Crystal record: CsAu2As (Cmcm)

CsAu2As was built from CsAu2P (Cmcm; itself a constructed crystal) by replacing P by As.

We optimised the atoms and lattice with plane-wave HSE06 in VASP, keeping the symmetry. For comparison we relaxed it with r2SCAN (VASP), the machine-learned potential MACE-MPA-0+D3(BJ) and TPSS (VASP).

Computing times, on virtual CPUs of a shared AMD EPYC server
Method | k-points | One run
HSE06 (VASP) | 4×4×2 | 9.4 min on 16 CPUs
r2SCAN (VASP) | 6×6×4 | 3.5 min on 2 CPUs
TPSS (VASP) | 6×6×4 | 2.8 min on 4 CPUs
PBEsol0 (VASP) | 4×4×2 | 5 min on 16 CPUs
MACE-MPA-0+D3(BJ) | n/a | under 1 s on 1 CPU
One run is the wall time to compute the 8-atom cell from scratch, at fixed geometry with those k-points, plus any analysis of its bands, orbitals and charges, which differs between methods. Semilocal runs correct the energies, forces and stresses of HSE06 (VASP) for a coarse k-mesh, and a single run's time leaves them out.

The HSE06 k-mesh is coarse, which can put its gap about 0.05 eV off.

{"space_group": "Cmcm (No. 63)", "abc_angstrom": [4.769, 14.92, 7.759], "angles": [90, 90, 90], "sites": [["As", "4c", 0, 0.1014, 0.75], ["Cs", "4c", 0, 0.6415, 0.25], ["Au", "4a", 0, 0, 0], ["Au", "4c", 0, 0.3595, 0.25]]}

Band gap (eV): HSE06 gives 1.57, r2SCAN gives 1.07, TPSS gives 0.92
Formation energy (eV/atom): HSE06 gives −0.439, r2SCAN gives −0.451, MACE-MPA-0+D3(BJ) gives −0.244, TPSS gives −0.260
Volume per atom (Å³): HSE06 gives 34.50, r2SCAN gives 33.46, MACE-MPA-0+D3(BJ) gives 33.09, TPSS gives 34.91
Bulk modulus (GPa): MACE-MPA-0+D3(BJ) gives 21
Harmonic-mean electron mass (m_e): r2SCAN gives 0.200
Harmonic-mean hole mass (m_e): r2SCAN gives 0.60

In HSE06 the gap is indirect. The hybrid PBEsol0 in the program VASP disagrees on the band gap, giving 2.17 eV.

At 0 K, PBEsol in the program VASP finds a vibration that is very soft or unstable.